Relaxed structures from a DFT study of Sn(NMe2)4 adsorbed on TiN(111), with a full layer of O in the places of the next N

They can include metastable forms and reference structures, such as a clean host or a free molecule. Learned potentials proposed many of the starting structures, and made any amorphous part.

A slab (C8H24N40O24SnTi48), relaxed in r2SCAN+rVV10 with the first 48 atoms held:
145
Lattice="10.3475 0 0 -5.1737 8.9612 0 0 0 33" pbc="T T F"
O 1.725 0 5
O 6.898 0 5
O -0.862 1.494 5
O 4.311 1.494 5
O 1.725 2.987 5
O 6.898 2.987 5
O -0.862 4.481 5
O 4.311 4.481 5
O -3.449 5.974 5
O 1.725 5.974 5
O -0.862 7.468 5
O 4.311 7.468 5
Ti 3.449 0 5.95
Ti 8.623 0 5.95
Ti 0.862 1.494 5.95
Ti 6.036 1.494 5.95
Ti -1.725 2.987 5.95
Ti 3.449 2.987 5.95
Ti 0.862 4.481 5.95
Ti 6.036 4.481 5.95
Ti -1.725 5.974 5.95
Ti 3.449 5.974 5.95
Ti -4.311 7.468 5.95
Ti 0.862 7.468 5.95
N 0 0 7.17
N 5.174 0 7.17
N 2.587 1.494 7.17
N 7.761 1.494 7.17
N 0 2.987 7.17
N 5.174 2.987 7.17
N -2.587 4.481 7.17
N 2.587 4.481 7.17
N 0 5.974 7.17
N 5.174 5.974 7.17
N -2.587 7.468 7.17
N 2.587 7.468 7.17
Ti 1.725 0 8.389
Ti 6.898 0 8.389
Ti -0.862 1.494 8.389
Ti 4.311 1.494 8.389
Ti 1.725 2.987 8.389
Ti 6.898 2.987 8.389
Ti -0.862 4.481 8.389
Ti 4.311 4.481 8.389
Ti -3.449 5.974 8.389
Ti 1.725 5.974 8.389
Ti -0.862 7.468 8.389
Ti 4.311 7.468 8.389
N 8.627 0.001 9.613
N 0.862 1.488 9.614
N 6.036 1.495 9.618
N -1.717 2.975 9.596
N 3.459 3.002 9.595
N 0.863 4.484 9.618
N 6.036 4.487 9.616
N -1.727 5.98 9.616
N 3.455 5.977 9.614
N -4.309 7.467 9.606
N 0.846 7.468 9.596
N -1.729 8.957 9.616
Ti 2.613 1.533 10.778
Ti 7.782 1.493 10.835
Ti -0.006 2.969 10.825
Ti 5.166 3.012 10.834
Ti -2.563 4.445 10.788
Ti 2.614 4.485 10.832
Ti -0.011 5.994 10.843
Ti 2.541 7.467 10.781
Ti -0.014 8.942 10.832
Ti 5.201 6.022 10.884
Ti -2.637 7.471 10.881
Ti -5.146 8.919 10.869
N 1.761 0.051 12.007
N -3.422 5.935 12.021
N 4.251 7.467 12.005
N -0.861 1.495 12.053
N 4.311 1.503 12.06
N 1.737 2.991 12.056
N 6.905 2.985 12.06
N -0.859 4.475 12.063
N 4.311 4.482 12.062
N 1.716 5.981 12.063
N -0.859 7.471 12.066
N 1.717 8.956 12.064
Ti 3.416 0.009 13.217
Ti 0.884 1.449 13.198
Ti 6.057 4.524 13.203
Ti -1.763 5.989 13.212
Ti 3.463 6.012 13.206
Ti 3.488 8.924 13.203
Ti 6.055 1.506 13.331
Ti -1.711 3.003 13.334
Ti 0.855 4.492 13.328
Ti 3.449 2.991 13.362
Ti 0.873 7.486 13.362
O 5.181 0.005 14.242
O 2.586 1.499 14.249
O 7.766 1.498 14.237
O 0.002 2.977 14.242
O 5.166 2.98 14.242
O -2.576 4.48 14.237
O 2.582 4.469 14.244
O 0.009 5.974 14.248
O 2.592 7.47 14.259
O -5.134 8.905 14.287
O 5.151 5.987 14.394
O -2.597 7.479 14.415
Ti 6.048 7.432 15.031
H 9.308 1.059 16.148
H 7.077 4.012 16.192
H 1.255 1.387 16.283
H 3.601 5.36 16.439
H -1.637 5.707 16.382
H 5.376 4.328 16.492
H 3.378 8.486 16.566
H 2.265 6.445 16.805
C 9.311 0.247 16.875
C 6.382 4.52 16.858
N 6.676 5.973 16.856
N -4.871 8.575 16.91
H 2.329 0.254 17.101
C 1.319 0.67 17.106
C 2.921 5.674 17.23
C -2.238 6.16 17.175
H -1.978 7.22 17.217
H 2.298 4.808 17.486
H 9.049 0.655 17.86
H 6.489 4.098 17.868
H 1.155 1.208 18.047
H -1.971 5.69 18.131
Sn 5.46 6.95 18.232
N 3.639 6.133 18.419
H 2.104 7.484 19.017
C 2.739 6.68 19.42
H -2.802 8.777 19.536
H 2.071 5.889 19.786
N -4.179 7.285 20.096
H 3.291 7.078 20.274
H -2.052 7.353 20.277
C -2.936 8.008 20.296
H 5.081 5.655 20.869
H 6.832 5.53 21.112
C 5.984 6.231 21.08
H -2.953 8.508 21.273
H 5.88 6.668 22.081

A slab (C8H24N40O24SnTi48), relaxed in r2SCAN+rVV10 with the first 48 atoms held:
145
Lattice="10.3475 0 0 -5.1737 8.9612 0 0 0 33" pbc="T T F"
O 1.725 0 5
O 6.898 0 5
O -0.862 1.494 5
O 4.311 1.494 5
O 1.725 2.987 5
O 6.898 2.987 5
O -0.862 4.481 5
O 4.311 4.481 5
O -3.449 5.974 5
O 1.725 5.974 5
O -0.862 7.468 5
O 4.311 7.468 5
Ti 3.449 0 5.95
Ti 8.623 0 5.95
Ti 0.862 1.494 5.95
Ti 6.036 1.494 5.95
Ti -1.725 2.987 5.95
Ti 3.449 2.987 5.95
Ti 0.862 4.481 5.95
Ti 6.036 4.481 5.95
Ti -1.725 5.974 5.95
Ti 3.449 5.974 5.95
Ti -4.311 7.468 5.95
Ti 0.862 7.468 5.95
N 0 0 7.17
N 5.174 0 7.17
N 2.587 1.494 7.17
N 7.761 1.494 7.17
N 0 2.987 7.17
N 5.174 2.987 7.17
N -2.587 4.481 7.17
N 2.587 4.481 7.17
N 0 5.974 7.17
N 5.174 5.974 7.17
N -2.587 7.468 7.17
N 2.587 7.468 7.17
Ti 1.725 0 8.389
Ti 6.898 0 8.389
Ti -0.862 1.494 8.389
Ti 4.311 1.494 8.389
Ti 1.725 2.987 8.389
Ti 6.898 2.987 8.389
Ti -0.862 4.481 8.389
Ti 4.311 4.481 8.389
Ti -3.449 5.974 8.389
Ti 1.725 5.974 8.389
Ti -0.862 7.468 8.389
Ti 4.311 7.468 8.389
N 3.447 0.006 9.614
N 8.63 0.003 9.614
N 0.863 1.495 9.608
N 6.023 1.494 9.595
N -1.718 2.988 9.615
N 3.444 2.984 9.616
N 0.861 4.474 9.617
N 6.038 4.483 9.616
N -1.717 5.963 9.596
N 3.456 5.987 9.595
N -4.312 7.475 9.615
N 0.863 7.469 9.617
Ti 5.166 0.019 10.832
Ti 7.722 1.494 10.785
Ti 5.165 2.971 10.822
Ti -2.565 4.483 10.834
Ti 2.607 4.519 10.785
Ti -0.01 5.957 10.828
Ti 5.163 5.997 10.825
Ti -2.565 7.435 10.786
Ti 2.611 7.471 10.829
Ti 0.026 0.047 10.883
Ti 2.539 1.497 10.877
Ti 0.028 2.947 10.878
N 9.444 1.496 12.027
N 1.747 3.03 12.027
N -3.425 8.925 12.024
N 6.891 0.005 12.056
N 4.319 1.496 12.053
N 6.891 2.985 12.055
N -0.863 4.488 12.059
N 4.311 4.494 12.052
N -3.439 5.972 12.056
N 1.734 5.978 12.058
N -0.862 7.458 12.06
N 4.309 7.465 12.057
Ti 3.42 0.003 13.205
Ti 8.633 0.036 13.207
Ti -1.704 2.961 13.204
Ti 3.421 3.001 13.202
Ti 0.887 4.46 13.214
Ti -4.286 7.496 13.199
Ti 6.042 1.512 13.342
Ti 6.046 4.489 13.323
Ti 0.861 7.485 13.326
Ti -1.716 5.994 13.365
Ti 3.448 5.979 13.364
O 5.184 0.005 14.235
O 7.761 1.493 14.243
O 5.186 2.991 14.234
O -2.594 4.493 14.229
O -0.003 5.984 14.236
O 5.166 5.96 14.23
O 2.58 7.457 14.24
O 2.592 4.485 14.251
O -2.59 7.469 14.252
O 2.626 1.504 14.355
O -0.029 3.021 14.401
O 5.149 8.92 14.393
Ti 0.863 1.49 14.772
H 7.746 3.059 16.149
H 6.798 0.696 16.254
H 5.141 7.409 16.278
H 2.398 3.119 16.643
H 3.137 0.84 16.656
H -3.189 8.458 16.708
N 1.112 1.438 16.833
H 3.626 6.709 16.838
H 0.722 3.518 17.049
C 2.217 0.479 17.121
C 4.657 6.948 17.137
C 1.53 2.808 17.234
C 7.811 3.022 17.239
C 6.896 0.774 17.34
H 5.177 6.004 17.341
H 6.885 3.454 17.642
H -1.709 3.663 17.555
H 5.945 1.15 17.742
H 1.88 8.732 17.745
N 7.966 1.672 17.762
Sn 9.763 0.846 18.109
H 2.374 0.383 18.198
H 1.8 2.831 18.294
N 4.731 7.808 18.31
H 3.008 6.974 19.266
C 4.062 7.227 19.462
H 4.572 6.297 19.744
N -0.036 1.54 19.923
H -1.41 3.118 19.898
H 0.27 3.641 20.166
H 1.392 0.047 20.276
H 4.1 7.905 20.317
H 2.039 1.698 20.421
C -0.466 2.846 20.372
C 1.153 1.064 20.594
H -0.631 2.833 21.458
H 0.985 1.042 21.68

A slab (C8H24N40O24SnTi48), relaxed in r2SCAN+rVV10 with the first 48 atoms held:
145
Lattice="10.3475 0 0 -5.1737 8.9612 0 0 0 33" pbc="T T F"
O 1.725 0 5
O 6.898 0 5
O -0.862 1.494 5
O 4.311 1.494 5
O 1.725 2.987 5
O 6.898 2.987 5
O -0.862 4.481 5
O 4.311 4.481 5
O -3.449 5.974 5
O 1.725 5.974 5
O -0.862 7.468 5
O 4.311 7.468 5
Ti 3.449 0 5.95
Ti 8.623 0 5.95
Ti 0.862 1.494 5.95
Ti 6.036 1.494 5.95
Ti -1.725 2.987 5.95
Ti 3.449 2.987 5.95
Ti 0.862 4.481 5.95
Ti 6.036 4.481 5.95
Ti -1.725 5.974 5.95
Ti 3.449 5.974 5.95
Ti -4.311 7.468 5.95
Ti 0.862 7.468 5.95
N 0 0 7.17
N 5.174 0 7.17
N 2.587 1.494 7.17
N 7.761 1.494 7.17
N 0 2.987 7.17
N 5.174 2.987 7.17
N -2.587 4.481 7.17
N 2.587 4.481 7.17
N 0 5.974 7.17
N 5.174 5.974 7.17
N -2.587 7.468 7.17
N 2.587 7.468 7.17
Ti 1.725 0 8.389
Ti 6.898 0 8.389
Ti -0.862 1.494 8.389
Ti 4.311 1.494 8.389
Ti 1.725 2.987 8.389
Ti 6.898 2.987 8.389
Ti -0.862 4.481 8.389
Ti 4.311 4.481 8.389
Ti -3.449 5.974 8.389
Ti 1.725 5.974 8.389
Ti -0.862 7.468 8.389
Ti 4.311 7.468 8.389
N 8.627 0.001 9.613
N 0.862 1.488 9.614
N 6.036 1.495 9.618
N -1.717 2.975 9.596
N 3.459 3.002 9.595
N 0.863 4.484 9.618
N 6.036 4.487 9.616
N -1.727 5.98 9.615
N 3.455 5.977 9.614
N -4.309 7.467 9.606
N 0.846 7.468 9.596
N -1.729 8.957 9.616
Ti 2.614 1.533 10.777
Ti 7.782 1.493 10.835
Ti -0.006 2.969 10.826
Ti 5.166 3.012 10.834
Ti -2.562 4.445 10.788
Ti 2.614 4.485 10.832
Ti -0.011 5.993 10.843
Ti 2.542 7.467 10.781
Ti -0.014 8.942 10.832
Ti 5.201 6.022 10.884
Ti -2.637 7.471 10.881
Ti -5.146 8.919 10.869
N 1.761 0.051 12.007
N -3.422 5.935 12.021
N 4.251 7.467 12.005
N -0.861 1.494 12.053
N 4.312 1.503 12.06
N 1.737 2.991 12.056
N 6.905 2.985 12.06
N -0.859 4.475 12.063
N 4.311 4.482 12.062
N 1.717 5.981 12.063
N -0.859 7.471 12.066
N 1.718 8.956 12.064
Ti 3.416 0.009 13.216
Ti 0.885 1.449 13.198
Ti 6.057 4.525 13.203
Ti -1.762 5.988 13.212
Ti 3.464 6.013 13.207
Ti 3.488 8.924 13.204
Ti 6.056 1.506 13.331
Ti -1.711 3.003 13.334
Ti 0.856 4.492 13.329
Ti 3.449 2.992 13.361
Ti 0.874 7.486 13.361
O 5.181 0.005 14.243
O 2.587 1.499 14.248
O 7.766 1.497 14.238
O 0.003 2.977 14.243
O 5.167 2.979 14.241
O -2.576 4.48 14.238
O 2.582 4.469 14.245
O 0.009 5.974 14.248
O 2.592 7.47 14.26
O -5.133 8.904 14.287
O 5.15 5.988 14.392
O -2.595 7.478 14.416
Ti 6.051 7.433 15.029
H 9.374 1.097 16.157
H 7.028 3.995 16.178
H 1.324 1.379 16.292
H -1.658 5.656 16.37
H 5.334 4.339 16.486
H 3.563 5.365 16.476
H 3.411 8.54 16.573
C 6.344 4.512 16.849
H 2.273 6.514 16.808
C 9.36 0.282 16.881
N 6.663 5.96 16.852
N -4.834 8.582 16.91
H 2.379 0.218 17.092
C 1.378 0.654 17.108
C -2.247 6.121 17.166
H -1.967 7.175 17.206
C 2.895 5.728 17.256
H 2.236 4.896 17.534
H 9.111 0.692 17.869
H 6.449 4.084 17.856
H 1.232 1.187 18.056
H -1.984 5.645 18.121
Sn 5.469 6.958 18.233
N 3.628 6.189 18.435
H 2.141 7.611 18.991
C 2.744 6.795 19.418
H -2.706 8.703 19.496
H 2.047 6.04 19.803
N -4.154 7.292 20.09
H 3.307 7.196 20.263
H -2.028 7.269 20.287
C -2.881 7.965 20.279
H 5.029 5.736 20.902
C 5.955 6.277 21.103
H 6.772 5.542 21.164
H -2.882 8.496 21.239
H 5.863 6.749 22.091

A slab (C8H24N40O24SnTi48), relaxed in r2SCAN+rVV10 with the first 48 atoms held:
145
Lattice="10.3475 0 0 -5.1737 8.9612 0 0 0 33" pbc="T T F"
O 1.725 0 5
O 6.898 0 5
O -0.862 1.494 5
O 4.311 1.494 5
O 1.725 2.987 5
O 6.898 2.987 5
O -0.862 4.481 5
O 4.311 4.481 5
O -3.449 5.974 5
O 1.725 5.974 5
O -0.862 7.468 5
O 4.311 7.468 5
Ti 3.449 0 5.95
Ti 8.623 0 5.95
Ti 0.862 1.494 5.95
Ti 6.036 1.494 5.95
Ti -1.725 2.987 5.95
Ti 3.449 2.987 5.95
Ti 0.862 4.481 5.95
Ti 6.036 4.481 5.95
Ti -1.725 5.974 5.95
Ti 3.449 5.974 5.95
Ti -4.311 7.468 5.95
Ti 0.862 7.468 5.95
N 0 0 7.17
N 5.174 0 7.17
N 2.587 1.494 7.17
N 7.761 1.494 7.17
N 0 2.987 7.17
N 5.174 2.987 7.17
N -2.587 4.481 7.17
N 2.587 4.481 7.17
N 0 5.974 7.17
N 5.174 5.974 7.17
N -2.587 7.468 7.17
N 2.587 7.468 7.17
Ti 1.725 0 8.389
Ti 6.898 0 8.389
Ti -0.862 1.494 8.389
Ti 4.311 1.494 8.389
Ti 1.725 2.987 8.389
Ti 6.898 2.987 8.389
Ti -0.862 4.481 8.389
Ti 4.311 4.481 8.389
Ti -3.449 5.974 8.389
Ti 1.725 5.974 8.389
Ti -0.862 7.468 8.389
Ti 4.311 7.468 8.389
N 3.449 0.001 9.609
N 8.624 0.002 9.61
N 0.863 1.494 9.61
N 6.037 1.495 9.61
N -1.724 2.988 9.609
N 3.45 2.988 9.609
N 0.864 4.482 9.609
N 6.037 4.482 9.61
N -1.725 5.976 9.61
N 3.45 5.976 9.611
N -4.311 7.469 9.61
N 0.863 7.469 9.609
Ti 0.002 0.001 10.822
Ti 5.174 0.001 10.82
Ti 2.589 1.496 10.822
Ti 7.762 1.497 10.822
Ti 0 2.991 10.819
Ti 5.174 2.99 10.823
Ti -2.586 4.48 10.82
Ti 2.588 4.481 10.821
Ti 0.002 5.977 10.82
Ti 5.176 5.976 10.822
Ti -2.587 7.47 10.825
Ti 2.586 7.471 10.817
N 1.725 -0.001 12.061
N 6.9 0.003 12.058
N -0.863 1.496 12.058
N 4.314 1.496 12.059
N 1.726 2.99 12.057
N 6.9 2.989 12.06
N -0.86 4.481 12.057
N 4.313 4.483 12.06
N -3.45 5.978 12.061
N 1.725 5.975 12.056
N -0.86 7.47 12.058
N 4.314 7.471 12.06
Ti 3.456 0.012 13.295
Ti 8.628 0.01 13.309
Ti 0.871 1.504 13.286
Ti 6.04 1.506 13.298
Ti -1.717 2.998 13.302
Ti 3.459 3.001 13.301
Ti 0.868 4.489 13.301
Ti 6.045 4.492 13.295
Ti -1.715 5.983 13.291
Ti 3.458 5.986 13.295
Ti -4.302 7.484 13.319
Ti 0.862 7.479 13.295
O 10.341 0.005 14.229
O 2.591 1.496 14.231
O 7.763 1.492 14.239
O 0.001 2.989 14.234
O 5.174 2.988 14.238
O -2.582 4.479 14.23
O 2.586 4.481 14.235
O 0.005 5.974 14.236
O 5.172 5.979 14.237
O -2.584 7.465 14.235
O 2.582 7.469 14.221
O 0.003 8.96 14.238
H -3.243 6.081 16.308
H 1.536 1.901 16.387
H 2.117 6.166 16.378
H 1.856 8.588 16.427
H 6.134 4.612 16.514
H 3.349 0.315 16.619
H -0.117 1.389 16.717
C 6.827 5.303 17.02
H 3.589 5.431 17.021
C 0.907 1.351 17.095
C 2.846 6.213 17.196
N 3.474 7.522 17.215
N -3.806 8.938 17.19
H 8.177 0.61 17.338
H -2.613 4.73 17.261
C 2.508 8.598 17.309
C -2.383 8.85 17.461
H -2.076 7.809 17.58
H 0.95 1.894 18.055
H 2.303 5.976 18.127
Sn 5.286 7.645 18.134
N 6.266 5.884 18.221
H 1.857 8.521 18.196
H 3.094 0.443 18.365
H 5.104 4.19 18.795
C 5.855 4.893 19.193
H 6.722 4.295 19.506
H 5.443 5.377 20.08
H 2.943 7.782 20.099
N 5 8.174 20.094
H 8.512 0.518 20.43
H -3.345 8.742 20.352
H 0.679 1.116 20.575
C 3.666 8.438 20.586
C 0.835 0.035 20.727
H 3.619 8.244 21.666
H -4.336 8.821 21.812

A slab (C8H24N40O24SnTi48), relaxed in rev-vdW-DF2 with the first 48 atoms held:
145
Lattice="10.362 0 0 -5.181 8.9737 0 0 0 33.0462" pbc="T T F"
O 1.727 0 5.007
O 6.908 0 5.007
O -0.863 1.496 5.007
O 4.317 1.496 5.007
O 1.727 2.991 5.007
O 6.908 2.991 5.007
O -0.863 4.487 5.007
O 4.317 4.487 5.007
O -3.454 5.982 5.007
O 1.727 5.982 5.007
O -0.863 7.479 5.007
O 4.317 7.479 5.007
Ti 3.454 0 5.958
Ti 8.635 0 5.958
Ti 0.863 1.496 5.958
Ti 6.045 1.496 5.958
Ti -1.727 2.991 5.958
Ti 3.454 2.991 5.958
Ti 0.863 4.487 5.958
Ti 6.045 4.487 5.958
Ti -1.727 5.982 5.958
Ti 3.454 5.982 5.958
Ti -4.317 7.479 5.958
Ti 0.863 7.479 5.958
N 0 0 7.18
N 5.181 0 7.18
N 2.591 1.496 7.18
N 7.772 1.496 7.18
N 0 2.991 7.18
N 5.181 2.991 7.18
N -2.591 4.487 7.18
N 2.591 4.487 7.18
N 0 5.982 7.18
N 5.181 5.982 7.18
N -2.591 7.479 7.18
N 2.591 7.479 7.18
Ti 1.727 0 8.401
Ti 6.908 0 8.401
Ti -0.863 1.496 8.401
Ti 4.317 1.496 8.401
Ti 1.727 2.991 8.401
Ti 6.908 2.991 8.401
Ti -0.863 4.487 8.401
Ti 4.317 4.487 8.401
Ti -3.454 5.982 8.401
Ti 1.727 5.982 8.401
Ti -0.863 7.479 8.401
Ti 4.317 7.479 8.401
N 8.639 0.001 9.626
N 0.863 1.491 9.627
N 6.045 1.497 9.631
N -1.719 2.98 9.609
N 3.463 3.007 9.609
N 0.865 4.49 9.63
N 6.044 4.494 9.628
N -1.729 5.989 9.628
N 3.46 5.986 9.627
N -4.315 7.478 9.619
N 0.847 7.479 9.609
N -1.731 8.97 9.629
Ti 2.616 1.534 10.795
Ti 7.79 1.496 10.849
Ti -0.005 2.976 10.841
Ti 5.174 3.013 10.849
Ti -2.567 4.454 10.803
Ti 2.615 4.492 10.847
Ti 2.547 7.478 10.798
Ti -0.012 8.958 10.847
Ti -0.009 6.001 10.856
Ti 5.206 6.028 10.895
Ti -2.636 7.482 10.892
Ti -5.155 8.935 10.88
N 1.76 0.046 12.025
N -3.43 5.948 12.038
N 4.263 7.477 12.023
N -0.862 1.496 12.067
N 4.317 1.504 12.076
N 1.738 2.995 12.071
N 6.914 2.99 12.074
N -0.86 4.483 12.076
N 4.317 4.489 12.076
N 1.72 5.989 12.079
N -0.861 7.482 12.08
N 1.721 8.97 12.079
Ti 3.421 0.012 13.235
Ti 0.887 1.453 13.216
Ti 6.067 4.528 13.22
Ti -1.765 5.993 13.228
Ti 3.466 6.021 13.226
Ti 3.49 8.936 13.22
Ti 6.061 1.507 13.35
Ti -1.714 3.003 13.346
Ti 0.857 4.496 13.347
Ti 3.455 2.998 13.373
Ti 0.872 7.494 13.375
O 5.186 0.004 14.271
O 2.589 1.5 14.274
O 7.778 1.499 14.264
O 0.001 2.981 14.269
O 5.175 2.986 14.269
O -2.58 4.487 14.26
O 2.586 4.477 14.272
O 0.007 5.983 14.275
O 2.597 7.481 14.285
O -5.14 8.916 14.313
O 5.161 5.996 14.424
O -2.602 7.488 14.439
Ti 6.058 7.444 15.071
H 9.312 1.077 16.179
H 7.128 4.037 16.232
H 1.28 1.398 16.316
H -1.608 5.751 16.435
H 3.598 5.316 16.534
H 5.415 4.33 16.562
H 3.369 8.511 16.619
C 9.315 0.267 16.921
C 6.432 4.534 16.918
N 6.71 5.994 16.922
H 2.266 6.433 16.893
N -4.883 8.608 16.96
H 2.331 0.27 17.197
C 1.317 0.693 17.161
C -2.215 6.201 17.236
C 2.921 5.654 17.329
H -1.966 7.271 17.276
H 2.282 4.794 17.602
H 9.053 0.692 17.908
H 6.56 4.1 17.929
H 1.128 1.26 18.091
H -1.933 5.73 18.198
Sn 5.47 6.976 18.311
N 3.649 6.115 18.515
H 2.111 7.474 19.14
C 2.755 6.659 19.53
H -2.969 8.96 19.717
H 2.085 5.859 19.896
N -4.206 7.314 20.21
H -2.068 7.54 20.324
H 3.32 7.049 20.389
C -3.01 8.119 20.422
H 5.197 5.568 20.923
H 6.976 5.538 21.1
C 6.078 6.19 21.136
H -3.03 8.543 21.444
H 5.987 6.567 22.172

A slab (C8H24N40O24SnTi48), relaxed in vdW-DF2 with the first 48 atoms held:
145
Lattice="10.6041 0 0 -5.3021 9.1834 0 0 0 33.8184" pbc="T T F"
O 1.768 0 5.124
O 7.069 0 5.124
O -0.883 1.531 5.124
O 4.418 1.531 5.124
O 1.768 3.061 5.124
O 7.069 3.061 5.124
O -0.883 4.592 5.124
O 4.418 4.592 5.124
O -3.535 6.122 5.124
O 1.768 6.122 5.124
O -0.883 7.653 5.124
O 4.418 7.653 5.124
Ti 3.534 0 6.098
Ti 8.837 0 6.098
Ti 0.883 1.531 6.098
Ti 6.186 1.531 6.098
Ti -1.768 3.061 6.098
Ti 3.534 3.061 6.098
Ti 0.883 4.592 6.098
Ti 6.186 4.592 6.098
Ti -1.768 6.122 6.098
Ti 3.534 6.122 6.098
Ti -4.418 7.653 6.098
Ti 0.883 7.653 6.098
N 0 0 7.348
N 5.302 0 7.348
N 2.651 1.531 7.348
N 7.953 1.531 7.348
N 0 3.061 7.348
N 5.302 3.061 7.348
N -2.651 4.592 7.348
N 2.651 4.592 7.348
N 0 6.122 7.348
N 5.302 6.122 7.348
N -2.651 7.653 7.348
N 2.651 7.653 7.348
Ti 1.768 0 8.597
Ti 7.069 0 8.597
Ti -0.883 1.531 8.597
Ti 4.418 1.531 8.597
Ti 1.768 3.061 8.597
Ti 7.069 3.061 8.597
Ti -0.883 4.592 8.597
Ti 4.418 4.592 8.597
Ti -3.535 6.122 8.597
Ti 1.768 6.122 8.597
Ti -0.883 7.653 8.597
Ti 4.418 7.653 8.597
N 8.839 0 9.85
N -1.759 3.05 9.828
N 3.544 3.076 9.828
N -4.416 7.652 9.837
N 0.867 7.654 9.828
N 0.884 1.528 9.851
N 6.186 1.532 9.858
N 0.885 4.595 9.858
N 6.186 4.596 9.853
N -1.769 6.126 9.853
N 3.538 6.125 9.852
N -1.77 9.181 9.853
Ti 7.982 1.537 11.101
Ti 2.686 1.583 11.052
Ti -0.015 3.039 11.093
Ti 5.284 3.087 11.102
Ti -2.621 4.545 11.059
Ti 2.686 4.588 11.1
Ti -0.008 6.152 11.111
Ti 2.591 7.65 11.053
Ti -5.267 9.127 11.142
Ti -0.013 9.154 11.101
Ti 5.337 6.187 11.157
Ti -2.719 7.657 11.157
N 1.808 0.059 12.291
N -0.883 1.532 12.347
N -3.503 6.076 12.305
N 4.349 7.652 12.288
N 4.415 1.542 12.355
N 1.783 3.064 12.351
N 7.08 3.062 12.353
N -0.884 4.583 12.357
N 4.418 4.594 12.357
N 1.76 6.133 12.358
N -0.881 7.656 12.361
N 1.759 9.173 12.358
Ti 3.494 0 13.53
Ti 0.901 1.473 13.51
Ti 6.201 4.65 13.516
Ti -1.813 6.144 13.526
Ti 3.564 6.163 13.524
Ti 3.585 9.145 13.515
Ti 6.205 1.546 13.628
Ti 0.878 4.603 13.625
Ti -1.756 3.08 13.737
Ti 3.53 3.06 13.77
Ti 0.899 7.671 13.774
O 2.652 1.541 14.593
O 7.965 1.547 14.574
O -0.01 3.052 14.58
O 5.284 3.055 14.581
O -2.638 4.585 14.578
O 2.652 4.573 14.586
O 0.018 6.134 14.587
O 2.65 7.658 14.603
O -5.255 9.111 14.627
O 0.014 9.179 14.584
O 5.292 6.16 14.738
O -2.68 7.663 14.761
Ti -4.404 7.628 15.414
H 9.728 1.181 16.595
H 7.175 4.13 16.603
H 1.514 1.353 16.774
H -1.727 5.796 16.836
H 5.486 4.472 16.96
H 3.629 5.431 16.99
H 3.569 8.887 17.034
H 2.449 6.733 17.174
C 9.677 0.377 17.327
C 6.506 4.628 17.302
N 6.834 6.098 17.329
N -4.914 8.823 17.357
H 2.461 0.139 17.636
C 1.49 0.636 17.597
C -2.306 6.252 17.641
C 2.955 5.911 17.697
H -2.03 7.306 17.697
H 2.195 5.174 17.983
H 9.455 0.808 18.312
H 6.632 4.176 18.295
H 1.33 1.184 18.534
H -2.038 5.763 18.588
Sn 5.585 7.144 18.74
N 3.674 6.351 18.924
H 2.243 7.898 19.398
C 2.763 7.045 19.861
H 1.997 6.337 20.199
H -2.883 8.954 20.161
H 3.304 7.406 20.736
N 6.257 7.512 20.696
H -2.187 7.448 20.795
C -3.029 8.152 20.883
H 5.087 5.924 21.486
H 6.836 5.658 21.645
C 6.041 6.42 21.67
H -2.987 8.593 21.887
H 6.019 6.842 22.683
